Relaxed structures from a DFT study of Cl on O's site in amorphous InGaZnO4 of low density (5.53 g/cm³)

They can include metastable forms and reference structures, such as a clean host or a free molecule. Learned potentials proposed many of the starting structures, and made any amorphous part.

A periodic cell (24 Ga, 24 In, 96 O and 24 Zn atoms), relaxed in r2SCAN:
168
Lattice="13.1285 0 0 0 13.1285 0 0 0 13.1285" pbc="T T T"
Zn 1.191 0.314 0.291
O 7.807 0.261 0.266
O 10.535 11.812 0.254
O 0.328 3.776 0.643
In 10.061 6.545 0.646
Ga 6.058 0.524 0.676
O 6.16 8.072 0.677
In 5.876 10.111 0.725
O 10.811 8.67 0.797
O 5.106 12.098 0.769
O 5.499 5.267 0.896
O 12.694 0.717 1.193
O 2.393 5.427 1.195
Zn 9.214 2.867 1.267
O 10.454 4.546 1.35
Zn 12.611 8.527 1.45
O 7.898 10.618 1.478
In 3.192 11.671 1.482
Ga 2.522 8.548 1.562
Zn 9.133 9.175 1.563
O 3.939 9.754 1.551
O 0.991 9.715 1.738
Zn 3.748 2.061 1.75
O 2.526 0.497 1.883
Zn 12.982 2.334 1.988
Zn 0.507 5.321 2.016
Ga 4.058 5.218 2.062
O 8.805 7.332 2.148
O 5.568 1.386 2.225
In 6.626 7.123 2.451
O 12.894 6.941 2.607
O 3.802 3.607 2.894
O 9.705 2.387 3.045
O 4.686 6.564 3.216
O 12.849 3.706 3.267
Zn 10.825 3.974 3.334
O 2.331 8.048 3.31
O 7.012 8.985 3.576
In 7.712 11.116 3.601
Ga 5.837 0.398 3.74
O 7.513 5.66 3.728
Zn 1.378 9.888 3.66
O 5.618 11.652 3.659
O 2.684 11.423 3.754
Zn 2.356 0.232 3.874
O 7.653 0.202 3.943
In 9.295 6.73 4.177
O 10.902 8.042 4.189
Ga 8.905 1.49 4.445
Ga 12.645 7.511 4.357
Ga 3.684 7.575 4.399
O 1.751 1.871 4.458
Ga 4.262 10.879 4.673
O 9.383 10.945 4.732
O 4.386 0.954 4.764
O 10.387 5.09 4.808
In 3.623 3.077 4.881
Ga 0.569 3.197 4.87
Ga 7.117 4.498 5.024
O 0.297 9.092 4.951
O 4.527 9.094 5.053
O 1.96 4.331 5.329
O 7.903 2.803 5.373
Zn 10.111 9.299 5.37
O 5.347 4.303 5.472
In 6.607 8.777 5.593
O 10.066 0.739 5.653
O 13.025 6.275 5.704
O 8.587 7.961 5.788
O 3.14 6.846 6.012
O 12.421 3.221 6.152
Zn 10.204 11.986 6.21
Ga 1.607 5.836 6.268
O 4.286 11.664 6.313
Ga 4.192 0.449 6.597
In 11.405 5.075 6.645
O 7.849 5.078 6.672
Zn 13.092 9.832 6.651
O 6.958 10.555 6.662
O 12.631 12.957 6.74
O 11.128 10.108 6.826
In 11.483 1.531 6.959
O 4.05 2.542 6.968
Ga 8.283 3.321 7.189
O 6.203 7.565 7.244
O 2.506 0.552 7.304
Ga 5.309 3.887 7.273
O 10.046 3.209 7.575
In 8.242 6.926 7.626
O 1.326 10.823 7.619
Ga 1.053 12.662 7.612
O 10.476 6.782 7.718
Ga 5.591 11.416 7.74
O 5.532 0.176 7.84
In 4.308 7.133 7.818
Ga 8.236 10.518 8.025
O 9.338 12.002 8.027
O 6.702 3.01 8.09
O 1.385 5.755 8.104
Zn 2.772 2.199 8.378
O 4.536 5.135 8.369
O 13.044 8.704 8.429
In 10.967 8.965 8.602
O 2.793 8.133 8.724
O 8.835 8.909 8.71
Zn 2.827 10.083 8.656
O 11.841 4.815 8.802
Ga 1.127 7.432 8.846
O 4.673 10.259 8.85
O 1.108 2.676 8.996
O 11.462 1.191 9.101
Zn 5.823 1.622 9.155
O 6.986 11.221 9.227
Zn 8.211 12.838 9.379
Ga 10.536 6.013 9.506
Zn 0.283 10.661 9.522
O 1.02 12.697 9.527
O 8.619 6.146 9.577
In 10.71 3.078 9.681
In 0.628 4.525 9.751
O 4.143 2.53 10.007
O 11.535 10.646 9.996
Zn 10.998 12.575 10.015
O 8.727 2.841 10.212
Zn 5.967 9.726 10.199
O 6.898 0.679 10.411
In 0.208 1.341 10.378
In 4.293 4.614 10.387
O 10.922 7.638 10.421
O 0.668 6.74 10.543
O 1.986 10.454 10.491
O 6.553 8.031 10.712
In 8.598 8.026 10.859
O 4.014 12.957 10.905
O 12.518 3.202 11.011
Ga 2.296 12.275 10.99
Zn 5.783 12.333 11.007
O 9.321 12.815 11.02
O 10.395 4.816 11.067
O 4.154 6.553 11.085
In 8.263 4.667 11.227
O 2.178 4.661 11.289
O 6.164 4.714 11.377
Ga 12.399 7.395 11.578
O 12.271 13.075 11.569
O 1.899 0.999 11.712
Ga 3.772 1.605 11.655
Zn 2.391 6.71 11.713
In 8.393 1.526 11.789
O 9.213 9.719 11.873
O 6.483 10.801 11.921
O 12.871 9.06 12.196
In 11.195 10.244 12.17
In 5.894 6.719 12.252
Zn 1.567 9.792 12.318
O 8.432 6.508 12.399
O 5.469 1.746 12.551
In 8.479 11.551 12.623
In 11.587 4.008 12.705
O 1.971 11.668 12.849
O 10.415 1.984 12.94
O 12.005 6.209 12.896
O 7.951 3.289 13.01
Ga 2.014 4.08 13.046
O 2.27 8.102 12.962
Ga 11.318 0.35 13.087
O 3.297 2.82 13.123
Zn 5.999 3.6 13.097

A periodic cell (1 Cl, 24 Ga, 24 In, 95 O and 24 Zn atoms, charge -1), relaxed in r2SCAN:
168
Lattice="13.1285 0 0 0 13.1285 0 0 0 13.1285" pbc="T T T"
Zn 5.977 3.6 0.029
O 3.209 2.739 0.112
O 7.767 0.257 0.337
O 10.476 11.798 0.287
Zn 1.172 0.328 0.378
O 0.278 3.779 0.685
In 10.068 6.526 0.686
O 6.146 8.062 0.739
In 5.802 10.088 0.735
Ga 6.023 0.531 0.758
O 10.858 8.623 0.792
O 5.057 12.096 0.762
O 5.445 5.249 0.934
O 12.628 0.751 1.158
O 2.384 5.386 1.239
Zn 9.208 2.874 1.305
Zn 9.101 9.177 1.329
O 10.456 4.534 1.376
O 7.827 10.602 1.456
O 3.865 9.738 1.599
In 3.191 11.695 1.596
Ga 2.426 8.544 1.706
Zn 12.523 8.464 1.656
Zn 3.697 2.039 1.893
O 0.879 9.659 1.887
O 2.43 0.503 1.968
Zn 12.886 2.343 2.003
Zn 0.561 5.321 2.103
Ga 4.045 5.226 2.155
O 8.825 7.389 2.175
O 5.538 1.362 2.317
In 6.649 7.155 2.529
O 12.74 6.823 2.72
O 3.769 3.613 2.987
O 9.751 2.426 3.082
O 12.887 3.676 3.325
O 4.757 6.532 3.316
O 2.271 7.663 3.265
Zn 10.864 4.021 3.36
In 7.68 11.109 3.542
O 6.971 9.019 3.615
O 7.573 5.644 3.727
Zn 0.99 10.278 3.708
O 5.635 11.713 3.68
Zn 1.805 0.139 3.844
O 2.702 11.423 3.781
Ga 5.92 0.455 3.868
O 7.738 0.26 4.069
Cl 12.858 12.218 4.105
In 9.335 6.77 4.201
O 10.95 8.109 4.327
Ga 3.646 7.564 4.41
Ga 8.988 1.594 4.531
Ga 12.656 7.437 4.471
O 1.797 1.827 4.641
O 9.372 11.021 4.637
Ga 4.265 10.915 4.693
O 10.445 5.143 4.826
Ga 0.594 3.18 4.94
O 4.612 1.07 4.975
In 3.643 3.026 4.981
O 0.443 8.985 5.005
O 4.484 9.106 5.039
Ga 7.091 4.549 5.057
O 7.954 2.885 5.442
O 1.975 4.316 5.411
Zn 10.008 9.364 5.38
O 5.333 4.309 5.523
In 6.581 8.832 5.638
O 10.215 0.856 5.729
O 13.029 6.233 5.838
O 8.527 7.934 5.788
O 3.125 6.867 6.059
Zn 9.656 12.189 6.134
O 12.412 3.115 6.2
Ga 1.63 5.809 6.362
O 4.43 11.649 6.353
Ga 4.301 0.419 6.698
In 11.365 4.979 6.717
O 7.707 5.16 6.73
Zn 0.55 9.525 6.733
O 7.137 10.583 6.666
In 11.966 1.169 6.93
O 4.041 2.593 7.109
O 10.314 10.124 7.104
Ga 8.244 3.438 7.271
Ga 5.301 3.944 7.337
O 6.173 7.685 7.33
O 2.669 0.442 7.534
O 9.98 3.511 7.678
In 8.212 6.974 7.69
O 1.312 10.921 7.717
Ga 1.029 12.8 7.667
O 10.453 6.763 7.76
In 4.283 7.185 7.846
Ga 5.776 11.395 7.781
O 5.674 0.166 7.918
Ga 8.547 10.497 7.998
O 9.285 12.289 8.079
O 6.682 3.057 8.173
O 1.498 5.757 8.215
O 4.564 5.211 8.443
O 13.047 8.643 8.365
Zn 2.794 2.168 8.5
In 10.963 8.833 8.61
O 2.757 8.263 8.668
Zn 2.887 10.221 8.794
O 11.906 4.853 8.865
Ga 1.166 7.43 8.947
O 8.796 8.819 8.889
O 4.734 10.379 8.943
O 11.452 1.177 9.054
O 1.101 2.634 9.061
Zn 5.816 1.659 9.23
O 7.166 11.094 9.204
Zn 8.037 12.867 9.411
Ga 10.516 5.968 9.543
In 10.683 3.053 9.641
O 8.595 6.089 9.615
Zn 0.221 10.751 9.61
O 0.977 12.7 9.592
In 0.64 4.497 9.808
O 11.45 10.635 9.939
Zn 10.821 12.57 9.884
O 4.127 2.556 10.115
O 8.706 2.784 10.25
Zn 6.086 9.721 10.188
In 0.127 1.309 10.434
In 4.264 4.65 10.44
O 6.788 0.66 10.535
O 10.924 7.594 10.457
O 0.69 6.768 10.619
O 1.947 10.484 10.561
O 6.531 8.013 10.802
In 8.586 7.988 10.912
O 12.475 3.169 11.032
O 9.234 12.782 11.046
O 3.937 12.99 10.992
O 10.366 4.765 11.083
Ga 2.233 12.296 11.091
In 8.238 4.634 11.246
O 4.095 6.569 11.192
Zn 5.667 12.329 11.154
O 2.155 4.639 11.368
O 6.138 4.715 11.426
O 12.139 13.002 11.53
Ga 12.394 7.428 11.632
Ga 3.722 1.622 11.747
O 1.815 0.997 11.776
In 8.361 1.508 11.845
Zn 2.353 6.687 11.886
O 6.448 10.792 11.943
O 12.844 9.156 12.038
O 9.171 9.635 12.083
In 11.166 10.306 12.132
In 5.871 6.703 12.322
Zn 1.528 9.796 12.399
O 8.434 6.471 12.451
O 5.422 1.76 12.649
In 8.42 11.556 12.638
In 11.565 4.005 12.712
O 12.003 6.199 12.908
O 10.362 1.969 12.962
O 1.936 11.66 12.956
Ga 11.256 0.33 13.076
O 7.925 3.284 13.058
Ga 1.976 4.035 13.115
O 2.113 8.097 13.096

A periodic cell (1 Cl, 24 Ga, 24 In, 95 O and 24 Zn atoms, charge -1), relaxed in HSE06:
168
Lattice="13.1285 0 0 0 13.1285 0 0 0 13.1285" pbc="T T T"
Zn 5.998 3.594 0.02
O 3.191 2.738 0.113
O 7.771 0.247 0.311
O 10.488 11.79 0.252
Zn 1.182 0.318 0.386
O 0.272 3.79 0.672
In 10.06 6.526 0.684
In 5.813 10.076 0.707
Ga 6.037 0.521 0.763
O 6.152 8.052 0.754
O 10.839 8.612 0.8
O 5.089 12.081 0.797
O 5.437 5.234 0.924
O 12.634 0.742 1.162
Zn 9.231 2.876 1.288
O 2.386 5.365 1.272
O 10.466 4.541 1.356
Zn 9.097 9.162 1.374
O 3.875 9.743 1.549
O 7.829 10.593 1.459
Zn 12.526 8.449 1.637
In 3.216 11.695 1.586
Ga 2.436 8.559 1.682
Zn 3.719 2.036 1.886
O 0.878 9.656 1.861
O 2.454 0.488 1.963
Zn 12.88 2.355 1.977
Zn 0.564 5.311 2.127
Ga 4.058 5.207 2.158
O 8.824 7.365 2.188
O 5.557 1.344 2.324
In 6.647 7.171 2.55
O 12.756 6.832 2.731
O 3.8 3.599 3.001
O 9.741 2.447 3.082
O 12.883 3.668 3.325
O 4.753 6.532 3.305
O 2.29 7.729 3.264
Zn 10.863 4.029 3.363
In 7.666 11.098 3.536
O 6.979 9.013 3.636
Zn 1.009 10.251 3.69
O 5.654 11.715 3.717
Zn 1.81 0.13 3.829
O 7.554 5.666 3.752
O 2.724 11.405 3.765
Ga 5.931 0.458 3.884
O 7.745 0.273 4.09
Cl 12.876 12.205 4.105
In 9.322 6.769 4.22
O 10.927 8.102 4.338
Ga 3.653 7.567 4.401
Ga 8.986 1.618 4.528
Ga 12.635 7.444 4.476
O 1.799 1.825 4.625
O 9.34 11.018 4.639
Ga 4.271 10.908 4.701
O 10.442 5.153 4.83
Ga 0.591 3.167 4.937
O 4.624 1.071 4.99
In 3.639 3.017 4.987
O 0.413 8.995 5.004
O 4.5 9.099 5.037
Ga 7.076 4.56 5.069
O 7.958 2.909 5.444
O 1.968 4.304 5.406
Zn 9.992 9.368 5.39
O 5.326 4.305 5.533
O 10.22 0.879 5.717
In 6.58 8.826 5.654
O 13.022 6.229 5.828
O 8.512 7.926 5.8
O 3.117 6.856 6.041
Zn 9.593 12.231 6.101
O 12.41 3.11 6.196
Ga 1.619 5.8 6.346
O 4.423 11.638 6.36
Ga 4.294 0.402 6.697
In 11.363 4.977 6.715
O 7.692 5.17 6.739
Zn 0.515 9.548 6.731
O 7.117 10.561 6.683
In 11.961 1.167 6.924
O 4.036 2.6 7.108
O 10.306 10.092 7.124
Ga 8.241 3.456 7.268
Ga 5.293 3.94 7.342
O 6.156 7.673 7.331
O 2.655 0.454 7.507
O 9.971 3.537 7.689
In 8.206 6.976 7.697
O 1.292 10.927 7.73
Ga 1.025 12.807 7.67
O 10.442 6.753 7.76
In 4.27 7.158 7.816
Ga 5.769 11.388 7.795
O 5.655 0.157 7.926
Ga 8.544 10.488 7.993
O 9.241 12.282 8.027
O 6.683 3.059 8.164
O 1.487 5.758 8.198
O 13.031 8.627 8.344
Zn 2.8 2.162 8.501
O 4.558 5.207 8.45
In 10.954 8.823 8.617
O 2.761 8.242 8.653
Zn 2.881 10.197 8.818
O 11.91 4.858 8.86
Ga 1.157 7.429 8.921
O 8.787 8.809 8.896
O 11.458 1.192 9.049
O 4.725 10.406 8.976
O 1.119 2.652 9.08
Zn 5.822 1.661 9.224
O 7.165 11.086 9.206
Zn 8.049 12.851 9.409
Ga 10.51 5.966 9.532
In 10.691 3.059 9.633
O 8.592 6.093 9.618
Zn 0.218 10.782 9.605
O 0.986 12.723 9.595
In 0.642 4.507 9.801
Zn 10.859 12.592 9.939
O 11.456 10.638 9.959
O 4.132 2.566 10.131
Zn 6.086 9.718 10.198
O 8.73 2.786 10.261
In 0.143 1.334 10.434
In 4.282 4.651 10.446
O 10.928 7.591 10.443
O 6.803 0.671 10.528
O 0.692 6.779 10.6
O 1.93 10.498 10.568
O 6.533 8.022 10.845
In 8.578 7.979 10.911
O 12.475 3.186 11.023
O 9.236 12.779 11.04
O 3.935 12.993 11.018
O 10.368 4.765 11.067
Ga 2.232 12.304 11.1
Zn 5.675 12.344 11.13
In 8.248 4.63 11.242
O 4.114 6.549 11.213
O 2.149 4.654 11.371
O 6.155 4.721 11.424
O 12.153 13.047 11.526
Ga 12.394 7.421 11.613
O 1.813 0.997 11.779
In 8.38 1.502 11.837
Ga 3.718 1.625 11.756
Zn 2.36 6.702 11.856
O 6.451 10.81 11.946
O 12.825 9.139 12.065
O 9.163 9.636 12.058
In 11.145 10.266 12.132
In 5.876 6.693 12.339
O 8.453 6.465 12.442
Zn 1.509 9.802 12.406
In 8.428 11.549 12.633
O 5.405 1.752 12.676
In 11.571 4.028 12.694
O 11.985 6.208 12.891
O 10.372 1.959 12.964
O 7.938 3.272 13.039
O 1.95 11.661 12.961
Ga 11.27 0.327 13.079
Ga 1.976 4.048 13.117
O 2.118 8.096 13.082

A periodic cell (24 Ga, 24 In, 96 O and 24 Zn atoms), relaxed in r2SCAN:
168
Lattice="13.1285 0 0 0 13.1285 0 0 0 13.1285" pbc="T T T"
O 3.286 2.867 0.011
Ga 11.288 0.363 0.155
Zn 1.058 0.251 0.293
O 7.809 0.253 0.338
O 10.495 11.849 0.4
In 5.812 10.055 0.622
Ga 6.063 0.529 0.71
O 0.326 3.836 0.66
In 10.042 6.542 0.671
O 6.064 8.032 0.694
O 5.118 12.078 0.698
O 10.818 8.515 0.908
O 5.526 5.231 0.958
Zn 9.201 2.927 1.231
O 2.413 5.451 1.223
O 10.48 4.564 1.346
O 12.683 0.747 1.361
O 3.842 9.748 1.42
O 7.828 10.52 1.439
Zn 9.192 9.19 1.507
In 3.226 11.71 1.502
Ga 2.406 8.576 1.568
Zn 12.514 8.572 1.635
Zn 3.734 2.074 1.758
O 0.88 9.759 1.796
O 2.53 0.503 1.914
Zn 13.023 2.403 2.008
Zn 0.543 5.371 2.044
Ga 4.068 5.196 2.098
O 8.736 7.336 2.176
O 5.545 1.368 2.26
In 6.591 7.107 2.465
O 12.919 6.944 2.714
O 3.774 3.594 2.946
O 9.637 2.485 3.019
O 12.869 3.768 3.292
Zn 10.838 4.013 3.31
O 4.65 6.553 3.265
O 2.321 8.143 3.342
In 7.568 11.046 3.505
O 6.886 8.974 3.594
O 5.535 11.677 3.603
O 7.463 5.633 3.748
Zn 1.34 9.933 3.689
Ga 5.814 0.415 3.795
O 2.667 11.426 3.809
Zn 2.371 0.254 3.889
O 7.621 0.213 4.052
In 9.253 6.706 4.179
O 10.872 8.039 4.239
Ga 8.821 1.617 4.394
Ga 12.596 7.479 4.443
Ga 3.657 7.592 4.417
O 1.729 1.861 4.529
O 9.344 10.958 4.469
Ga 4.251 10.89 4.717
O 4.369 0.954 4.828
O 10.406 5.104 4.804
In 3.612 3.062 4.942
Ga 0.578 3.226 4.875
O 0.215 9.128 4.982
Ga 7.037 4.54 5.085
O 4.482 9.105 5.116
Zn 9.983 9.329 5.284
O 7.822 2.836 5.407
O 1.961 4.343 5.373
O 10.098 0.878 5.511
O 5.281 4.328 5.57
In 6.575 8.777 5.627
O 13.011 6.293 5.811
O 8.518 7.905 5.776
Zn 9.582 12.204 5.871
O 3.069 6.893 6.042
O 12.436 3.224 6.165
Ga 1.592 5.816 6.346
O 4.436 11.674 6.338
O 7.14 10.59 6.553
Ga 4.234 0.427 6.678
In 11.365 5.047 6.67
O 7.822 5.096 6.708
Zn 0.587 9.533 6.709
In 11.465 1.569 6.921
O 4.025 2.506 7.038
O 10.313 10.092 7
O 12.547 12.838 7.07
Ga 8.247 3.345 7.224
O 6.17 7.578 7.279
O 2.519 0.493 7.351
Ga 5.265 3.857 7.363
O 10.023 3.213 7.565
O 10.475 6.728 7.72
In 8.209 6.937 7.687
O 1.527 10.774 7.728
Ga 5.824 11.431 7.732
Ga 1.113 12.588 7.746
In 4.288 7.111 7.819
Ga 8.568 10.457 7.845
O 5.613 0.183 7.889
O 9.318 12.32 7.853
O 6.691 3.02 8.159
O 1.417 5.71 8.191
O 13.079 8.623 8.325
O 4.499 5.134 8.432
Zn 2.773 2.136 8.479
In 10.973 8.781 8.496
Zn 11.188 12.312 8.507
O 2.802 8.142 8.744
O 11.84 4.762 8.827
O 8.808 8.796 8.793
Ga 1.159 7.384 8.945
Zn 3.032 10.084 8.875
O 4.865 10.312 8.866
O 11.457 1.173 9.054
O 1.075 2.547 9.063
O 7.277 11.112 9.087
Zn 5.922 1.586 9.251
Ga 10.529 5.951 9.546
O 11.576 10.728 9.544
Zn 8.334 12.704 9.534
O 8.627 6.037 9.573
Zn 0.365 10.472 9.62
O 0.998 12.606 9.63
In 10.683 3.022 9.695
In 0.604 4.419 9.773
O 4.149 2.53 10.054
Zn 6.223 9.737 10.127
O 8.712 2.763 10.227
In 0.08 1.2 10.447
O 10.914 7.606 10.371
O 6.94 0.573 10.502
In 4.239 4.628 10.454
O 0.625 6.855 10.624
O 2.063 10.407 10.591
O 6.636 8.023 10.752
In 8.698 8.073 10.906
O 3.982 12.965 10.935
O 12.477 3.109 11.042
O 10.378 4.755 11.085
Ga 2.286 12.253 11.076
O 9.436 12.685 11.127
In 8.242 4.625 11.214
O 4.111 6.555 11.222
Zn 5.726 12.347 11.168
O 2.123 4.678 11.286
O 6.138 4.704 11.393
Ga 12.331 7.62 11.634
Ga 3.719 1.612 11.691
In 11.18 11.005 11.657
O 1.86 0.992 11.759
In 8.489 1.44 11.827
Zn 2.334 6.788 11.759
O 12.665 9.429 11.807
O 9.398 9.792 11.856
O 6.529 10.779 11.884
O 12.39 12.917 11.865
In 5.949 6.703 12.249
O 8.435 6.495 12.398
Zn 1.326 9.864 12.447
O 5.42 1.727 12.595
In 11.614 4.073 12.694
In 8.49 11.515 12.712
O 11.989 6.288 12.843
O 1.945 11.668 12.919
O 10.434 1.99 12.978
O 7.938 3.257 12.975
O 1.853 8.073 13.049
Zn 5.991 3.58 13.11
Ga 2.008 4.127 13.057
